Relaxed surfaces of CaPb5In4 (Cmmm)

Miller indices refer to the conventional cell with roughly a = 4.9 Å, b = 24.1 Å, c = 4.9 Å. A slab's termination, or an adsorbate's site, needn't be the most stable one. Unless it was free, the lattice is the bulk crystal's, which may come from another functional.

A (010) slab (1 Ca, 4 In and 5 Pb atoms), relaxed in r2SCAN:
10
Lattice="4.9753 0 0 0 4.916 0 0 0 24.3361" pbc="T T F"
Pb 0 2.458 7.629
Pb 2.488 0 7.75
In 0 0 9.826
In 2.488 2.458 9.824
Ca 2.488 0 12.168
Pb 0 2.458 12.168
In 0 0 14.51
In 2.488 2.458 14.512
Pb 2.488 0 16.586
Pb 0 2.458 16.707

A (151) slab (4 Ca, 16 In and 20 Pb atoms), relaxed in r2SCAN:
40
Lattice="6.9943 0 0 1.8534 14.6909 0 0 0 23.7761" pbc="T T F"
Pb 3.655 8.004 7.477
Pb 7.069 2.488 7.598
Pb 3.638 13.837 7.621
Pb 3.586 2.849 7.73
In 5.264 11.028 7.675
In 2.003 11.053 7.729
In 1.652 5.359 7.812
In 5.563 5.384 7.807
Ca 7.148 8.276 7.827
Pb 7.135 13.666 7.772
Pb 3.506 0.554 10.253
In 1.746 3.419 10.343
In 5.447 3.474 10.321
In 5.144 9.192 10.336
In 2.071 9.208 10.415
Pb 6.989 0.639 10.459
Pb 7.1 11.774 10.518
Pb 3.635 12.179 10.473
Ca 3.597 6.233 10.576
Pb 7.098 6.454 10.662
Pb 3.603 3.95 13.114
Ca 7.104 4.172 13.2
Pb 3.712 9.766 13.317
Pb 1.925 12.916 13.304
Pb 5.455 13.322 13.258
In 1.636 1.197 13.361
In 5.557 1.212 13.44
In 1.96 6.986 13.433
In 5.254 6.93 13.455
Pb 7.195 9.851 13.523
Ca 3.554 2.128 15.949
In 2.054 5.045 15.964
In 5.138 5.021 15.969
Pb 7.115 7.556 16.046
Pb 5.42 11.43 16.004
In 3.557 14.043 16.047
In 7.29 14.067 16.101
Pb 3.632 7.917 16.178
Pb 1.922 11.259 16.155
Pb 7.046 2.4 16.299

A (001) slab (3 Ca, 12 In and 15 Pb atoms), relaxed in r2SCAN with the first 10 atoms held:
30
Lattice="4.9753 0 0 -2.4876 11.8066 0 0 0 27.31" pbc="T T F"
Pb 2.488 0 12.426
In 0 2.333 12.426
Pb 2.488 4.658 12.426
Pb 0 7.149 12.426
In 2.488 9.474 12.426
Ca 0 0 14.884
In 2.488 2.353 14.884
Pb 0 4.45 14.884
Pb 2.488 7.357 14.884
In 0 9.453 14.884
In -0.006 2.309 7.525
Pb 2.488 4.517 7.533
Pb -0.001 7.289 7.533
In 2.494 9.498 7.525
Pb 2.488 0 7.644
In 2.489 2.351 9.949
Pb -0.001 4.633 9.885
Pb 2.489 7.174 9.885
In -0.001 9.455 9.949
Ca 0 0 10.136
Pb 2.488 0 17.251
In 0 2.346 17.257
In 2.488 9.46 17.257
Pb 2.486 4.73 17.552
Pb 0.002 7.077 17.552
Ca 0 0 19.593
In 2.484 2.264 19.701
In 0.003 9.542 19.701
Pb -0.002 4.151 19.845
Pb 2.49 7.656 19.845
